Relaxed structures from a DFT study of N2O adsorbed on fluorinated monoclinic HfO2(001), with 7.6 bridging F per nm²

They can include metastable forms and reference structures, such as a clean host or a free molecule. Learned potentials proposed many of the starting structures, and made any amorphous part.

A slab (F16Hf32N2O57), relaxed in r2SCAN+rVV10 with the first 28 atoms held:
107
Lattice="10.179 0 0 0 10.3684 0 0 0 27" pbc="T T F"
F 4.031 1.17 5
F 9.121 1.17 5
F 4.032 6.354 5
F 9.121 6.354 5
O 4.256 3.743 5.235
O 9.346 3.743 5.235
O 4.256 8.927 5.235
O 9.346 8.927 5.235
F 1.398 0.967 5.609
F 6.487 0.967 5.609
F 1.398 6.151 5.609
F 6.488 6.151 5.609
Hf 3.034 4.912 6.149
Hf 8.123 4.912 6.149
Hf 3.034 10.096 6.149
Hf 8.123 10.096 6.149
Hf 0.001 2.387 6.374
Hf 5.09 2.387 6.374
Hf 0.001 7.572 6.374
Hf 5.09 7.572 6.374
O 1.676 3.53 6.748
O 6.765 3.53 6.748
O 1.676 8.714 6.748
O 6.765 8.714 6.748
O 3.606 1.24 7.465
O 8.695 1.24 7.466
O 3.606 6.424 7.466
O 8.695 6.424 7.465
O 4.037 3.888 7.769
O 9.127 3.889 7.769
O 4.035 9.073 7.774
O 9.128 9.073 7.771
O 0.854 1.596 8.264
O 5.941 1.597 8.264
O 0.852 6.783 8.263
O 5.943 6.781 8.261
Hf 2.461 2.775 8.666
Hf 7.55 2.773 8.663
Hf 2.457 7.961 8.669
Hf 7.55 7.957 8.664
Hf 4.707 0.227 9.114
Hf 9.803 0.224 9.117
Hf 4.706 5.411 9.111
Hf 9.796 5.411 9.111
O 1.268 4.218 9.449
O 6.356 4.214 9.45
O 6.362 9.405 9.445
O 1.273 9.401 9.462
O 3.139 1.325 10.059
O 8.232 1.325 10.056
O 3.138 6.511 10.056
O 8.229 6.509 10.053
O 3.615 3.844 10.343
O 8.702 3.847 10.341
O 8.711 9.029 10.347
O 3.619 9.034 10.359
O 0.399 6.141 10.948
O 5.482 6.136 10.947
O 0.397 0.95 10.96
O 5.485 0.949 10.956
Hf 2.053 4.947 11.284
Hf 7.137 4.945 11.282
Hf 2.063 10.136 11.31
Hf 7.14 10.124 11.285
Hf 4.288 2.393 11.739
Hf 9.375 2.398 11.729
Hf 4.294 7.585 11.739
Hf 9.396 7.588 11.735
O 0.809 3.57 12.117
O 5.906 3.566 12.129
O 0.836 8.748 12.137
O 5.931 8.723 12.106
O 7.786 1.281 12.641
O 2.709 6.476 12.642
O 7.815 6.465 12.634
O 2.711 1.297 12.652
O 3.152 3.941 12.918
O 8.245 3.933 12.922
O 8.258 9.119 12.929
O 3.173 9.139 12.965
O 5.083 6.806 13.642
O 5.051 1.666 13.664
O 10.124 1.673 13.653
O 10.163 6.845 13.665
Hf 1.645 2.781 14.004
Hf 6.749 2.778 14.008
Hf 6.766 7.936 13.997
Hf 1.676 7.967 14.029
Hf 3.707 0.293 14.346
Hf 8.796 0.268 14.26
Hf 3.715 5.444 14.255
Hf 8.812 5.448 14.255
F 5.361 9.317 14.706
F 0.282 4.229 14.776
F 5.368 4.211 14.778
F 0.271 9.41 14.768
O 2.365 1.405 15.174
O 7.558 1.425 15.189
O 2.5 6.61 15.186
O 7.592 6.607 15.184
F 2.744 3.972 15.386
F 7.822 3.986 15.389
F 2.722 9.167 15.437
F 7.796 9.182 15.398
N 4.846 0.793 16.498
N 5.7 0.641 17.216
O 6.564 0.499 17.983

A slab (F16Hf32N2O57), relaxed in r2SCAN+rVV10 with the first 28 atoms held:
107
Lattice="10.179 0 0 0 10.3684 0 0 0 27" pbc="T T F"
F 4.031 1.17 5
F 9.121 1.17 5
F 4.032 6.354 5
F 9.121 6.354 5
O 4.256 3.743 5.235
O 9.346 3.743 5.235
O 4.256 8.927 5.235
O 9.346 8.927 5.235
F 1.398 0.967 5.609
F 6.487 0.967 5.609
F 1.398 6.151 5.609
F 6.488 6.151 5.609
Hf 3.034 4.912 6.149
Hf 8.123 4.912 6.149
Hf 3.034 10.096 6.149
Hf 8.123 10.096 6.149
Hf 0.001 2.387 6.374
Hf 5.09 2.387 6.374
Hf 0.001 7.572 6.374
Hf 5.09 7.572 6.374
O 1.676 3.53 6.748
O 6.765 3.53 6.748
O 1.676 8.714 6.748
O 6.765 8.714 6.748
O 3.606 1.24 7.465
O 8.695 1.24 7.466
O 3.606 6.424 7.466
O 8.695 6.424 7.465
O 4.035 3.889 7.774
O 9.128 3.889 7.771
O 4.037 9.072 7.769
O 9.127 9.073 7.769
O 0.853 1.598 8.262
O 5.943 1.597 8.261
O 0.854 6.781 8.265
O 5.941 6.782 8.264
Hf 2.457 2.777 8.669
Hf 7.55 2.774 8.664
Hf 2.461 7.959 8.666
Hf 7.55 7.957 8.663
Hf 4.706 0.227 9.111
Hf 9.795 0.227 9.111
Hf 4.707 5.411 9.114
Hf 9.803 5.408 9.117
O 6.362 4.221 9.446
O 1.268 9.402 9.449
O 6.356 9.399 9.45
O 1.273 4.217 9.463
O 3.138 1.327 10.056
O 8.229 1.325 10.053
O 3.139 6.509 10.06
O 8.232 6.509 10.056
O 8.71 3.845 10.347
O 3.615 9.029 10.343
O 8.701 9.031 10.34
O 3.618 3.85 10.359
O 0.399 0.958 10.948
O 5.483 0.953 10.947
O 0.397 6.134 10.96
O 5.485 6.133 10.955
Hf 7.14 4.94 11.285
Hf 2.063 4.952 11.31
Hf 2.052 10.131 11.284
Hf 7.137 10.129 11.282
Hf 4.294 2.401 11.739
Hf 9.396 2.404 11.735
Hf 4.287 7.578 11.739
Hf 9.375 7.582 11.729
O 5.931 3.538 12.106
O 0.835 3.564 12.137
O 0.809 8.755 12.117
O 5.905 8.751 12.129
O 2.709 1.292 12.642
O 7.815 1.281 12.634
O 7.785 6.466 12.641
O 2.711 6.481 12.653
O 8.258 3.935 12.929
O 3.151 9.126 12.918
O 8.244 9.117 12.922
O 3.173 3.955 12.965
O 5.083 1.622 13.642
O 10.163 1.661 13.665
O 5.051 6.851 13.664
O 10.124 6.857 13.652
Hf 1.676 2.784 14.029
Hf 6.766 2.753 13.998
Hf 1.644 7.965 14.003
Hf 6.748 7.963 14.007
Hf 3.715 0.26 14.255
Hf 8.812 0.264 14.255
Hf 3.706 5.478 14.346
Hf 8.795 5.453 14.26
F 5.361 4.134 14.705
F 0.27 4.226 14.768
F 0.281 9.413 14.776
F 5.367 9.394 14.779
O 2.5 1.427 15.185
O 7.592 1.424 15.184
O 2.363 6.59 15.174
O 7.558 6.611 15.189
F 2.721 3.984 15.437
F 7.795 3.999 15.397
F 2.743 9.157 15.386
F 7.821 9.171 15.388
N 4.839 5.984 16.493
N 5.684 5.87 17.228
O 6.537 5.77 18.013

A slab (F16Hf32N2O57), relaxed in r2SCAN+rVV10 with the first 28 atoms held:
107
Lattice="10.179 0 0 0 10.3684 0 0 0 27" pbc="T T F"
F 4.031 1.17 5
F 9.121 1.17 5
F 4.032 6.354 5
F 9.121 6.354 5
O 4.256 3.743 5.235
O 9.346 3.743 5.235
O 4.256 8.927 5.235
O 9.346 8.927 5.235
F 1.398 0.967 5.609
F 6.487 0.967 5.609
F 1.398 6.151 5.609
F 6.488 6.151 5.609
Hf 3.034 4.912 6.149
Hf 8.123 4.912 6.149
Hf 3.034 10.096 6.149
Hf 8.123 10.096 6.149
Hf 0.001 2.387 6.374
Hf 5.09 2.387 6.374
Hf 0.001 7.572 6.374
Hf 5.09 7.572 6.374
O 1.676 3.53 6.748
O 6.765 3.53 6.748
O 1.676 8.714 6.748
O 6.765 8.714 6.748
O 3.606 1.24 7.465
O 8.695 1.24 7.466
O 3.606 6.424 7.466
O 8.695 6.424 7.465
O 4.037 3.888 7.77
O 9.127 3.889 7.77
O 4.036 9.073 7.774
O 9.128 9.073 7.77
O 0.854 1.597 8.264
O 5.942 1.597 8.264
O 0.852 6.783 8.263
O 5.943 6.78 8.262
Hf 2.461 2.775 8.666
Hf 7.549 2.773 8.663
Hf 2.457 7.96 8.668
Hf 7.55 7.957 8.665
Hf 4.707 0.227 9.114
Hf 9.802 0.224 9.116
Hf 4.707 5.411 9.112
Hf 9.795 5.411 9.112
O 1.269 4.218 9.449
O 6.361 9.403 9.448
O 6.356 4.214 9.453
O 1.273 9.401 9.46
O 3.139 1.325 10.058
O 8.231 1.325 10.055
O 3.139 6.511 10.056
O 8.229 6.51 10.054
O 3.615 3.845 10.345
O 8.702 3.848 10.342
O 8.71 9.03 10.345
O 3.618 9.033 10.357
O 0.397 0.95 10.957
O 5.486 0.95 10.955
O 0.398 6.14 10.95
O 5.483 6.136 10.951
Hf 2.053 4.948 11.284
Hf 7.137 4.944 11.287
Hf 2.06 10.135 11.305
Hf 7.14 10.124 11.286
Hf 4.292 2.396 11.74
Hf 9.375 2.397 11.729
Hf 4.295 7.586 11.74
Hf 9.392 7.588 11.736
O 0.813 3.568 12.116
O 5.906 3.569 12.134
O 0.835 8.746 12.135
O 5.926 8.729 12.114
O 2.713 1.294 12.649
O 7.788 1.281 12.639
O 2.712 6.475 12.642
O 7.811 6.465 12.636
O 3.152 3.942 12.922
O 8.247 3.931 12.926
O 8.256 9.118 12.925
O 3.173 9.133 12.957
O 10.134 1.67 13.648
O 5.052 1.668 13.665
O 5.077 6.821 13.655
O 10.161 6.846 13.666
Hf 1.646 2.781 13.999
Hf 6.754 2.772 14.018
Hf 6.763 7.949 14.009
Hf 1.675 7.963 14.026
Hf 3.714 0.283 14.324
Hf 8.801 0.266 14.259
Hf 3.717 5.445 14.258
Hf 8.808 5.45 14.257
F 5.377 9.364 14.721
F 0.288 4.229 14.771
F 5.366 4.207 14.788
F 0.283 9.413 14.765
O 2.379 1.405 15.173
O 7.579 1.43 15.185
O 2.493 6.603 15.186
O 7.585 6.609 15.184
F 2.754 3.963 15.395
F 7.824 3.992 15.393
F 2.728 9.165 15.429
F 7.821 9.175 15.392
O 4.691 0.829 16.506
N 4.048 1.473 17.282
N 3.472 2.073 18.027

A slab (F16Hf32N2O57), relaxed in r2SCAN+rVV10 with the first 28 atoms held:
107
Lattice="10.179 0 0 0 10.3684 0 0 0 27" pbc="T T F"
F 4.031 1.17 5
F 9.121 1.17 5
F 4.032 6.354 5
F 9.121 6.354 5
O 4.256 3.743 5.235
O 9.346 3.743 5.235
O 4.256 8.927 5.235
O 9.346 8.927 5.235
F 1.398 0.967 5.609
F 6.487 0.967 5.609
F 1.398 6.151 5.609
F 6.488 6.151 5.609
Hf 3.034 4.912 6.149
Hf 8.123 4.912 6.149
Hf 3.034 10.096 6.149
Hf 8.123 10.096 6.149
Hf 0.001 2.387 6.374
Hf 5.09 2.387 6.374
Hf 0.001 7.572 6.374
Hf 5.09 7.572 6.374
O 1.676 3.53 6.748
O 6.765 3.53 6.748
O 1.676 8.714 6.748
O 6.765 8.714 6.748
O 3.606 1.24 7.465
O 8.695 1.24 7.466
O 3.606 6.424 7.466
O 8.695 6.424 7.465
O 4.035 3.889 7.774
O 9.128 3.889 7.771
O 4.037 9.073 7.769
O 9.126 9.073 7.769
O 0.852 1.599 8.263
O 5.943 1.596 8.261
O 0.853 6.782 8.265
O 5.942 6.78 8.263
Hf 2.457 2.776 8.669
Hf 7.55 2.773 8.665
Hf 2.461 7.959 8.666
Hf 7.549 7.957 8.663
Hf 4.706 0.227 9.112
Hf 9.796 0.227 9.112
Hf 4.707 5.411 9.114
Hf 9.803 5.408 9.116
O 6.36 4.217 9.449
O 1.269 9.402 9.449
O 1.274 4.218 9.461
O 6.355 9.399 9.451
O 3.139 1.327 10.056
O 8.229 1.325 10.054
O 3.139 6.509 10.058
O 8.231 6.509 10.055
O 8.71 3.845 10.346
O 3.615 9.03 10.342
O 8.702 9.032 10.341
O 3.618 3.85 10.359
O 0.398 0.956 10.95
O 5.483 0.954 10.95
O 0.396 6.133 10.961
O 5.487 6.135 10.952
Hf 7.14 4.94 11.285
Hf 2.061 4.952 11.308
Hf 2.053 10.131 11.285
Hf 7.137 10.128 11.285
Hf 4.294 2.403 11.741
Hf 9.395 2.404 11.736
Hf 4.29 7.578 11.737
Hf 9.376 7.583 11.73
O 5.925 3.547 12.118
O 0.837 3.56 12.135
O 5.907 8.749 12.13
O 0.812 8.753 12.117
O 2.711 1.292 12.643
O 7.812 1.282 12.635
O 2.711 6.48 12.649
O 7.788 6.467 12.64
O 8.258 3.935 12.924
O 3.154 9.126 12.918
O 8.244 9.117 12.923
O 3.174 3.952 12.963
O 5.078 1.635 13.651
O 10.159 1.663 13.669
O 5.052 6.849 13.656
O 10.124 6.86 13.655
Hf 1.676 2.78 14.029
Hf 6.767 2.752 14.002
Hf 1.648 7.965 14.004
Hf 6.748 7.955 14.012
Hf 3.716 0.259 14.257
Hf 8.81 0.26 14.257
Hf 8.799 5.45 14.257
Hf 3.71 5.474 14.334
F 5.378 4.158 14.742
F 0.285 4.233 14.763
F 0.285 9.415 14.774
F 5.373 9.399 14.773
O 2.497 1.423 15.186
O 7.58 1.411 15.183
O 2.377 6.588 15.169
O 7.547 6.589 15.187
F 2.737 3.979 15.435
F 7.83 3.976 15.389
F 2.745 9.155 15.386
F 7.831 9.157 15.39
O 4.732 6.096 16.479
N 5.564 5.495 17.092
N 6.328 4.954 17.7
